Relaxed structures from a DFT study of a free-standing 1.13 nm thick (110) film of MoSi2 (I4/mmm); 5 atomic layers

They can include metastable forms, forms that only their symmetry keeps from distorting, and reference structures, such as a clean host or a free molecule. Many lattices were held, and may come from another functional.

A film (5 Mo and 10 Si atoms), relaxed in PBEsol:
15
Lattice="4.5187 0 0 2.2478 3.9199 0 0 0 24.1" pbc="T T F"
Si 2.283 1.323 7.548
Si 4.483 2.597 7.548
Mo 0 0 7.631
Si 1.113 0.645 9.778
Mo 3.383 1.96 9.817
Si 5.654 3.275 9.778
Mo 0 0 12.05
Si 2.258 1.308 12.05
Si 4.509 2.612 12.05
Si 1.113 0.645 14.322
Mo 3.383 1.96 14.283
Si 5.654 3.275 14.322
Mo 0 0 16.469
Si 2.283 1.323 16.552
Si 4.483 2.597 16.552

A film (5 Mo and 10 Si atoms), relaxed in r2SCAN:
15
Lattice="4.5187 0 0 2.2478 3.9199 0 0 0 24.1" pbc="T T F"
Si 2.284 1.323 7.534
Si 4.482 2.597 7.534
Mo 0 0 7.611
Si 1.112 0.644 9.768
Mo 3.383 1.96 9.805
Si 5.655 3.276 9.768
Mo 0 0 12.05
Si 2.26 1.309 12.05
Si 4.507 2.611 12.05
Si 1.112 0.644 14.332
Mo 3.383 1.96 14.295
Si 5.655 3.276 14.332
Mo 0 0 16.489
Si 2.284 1.323 16.566
Si 4.482 2.597 16.566
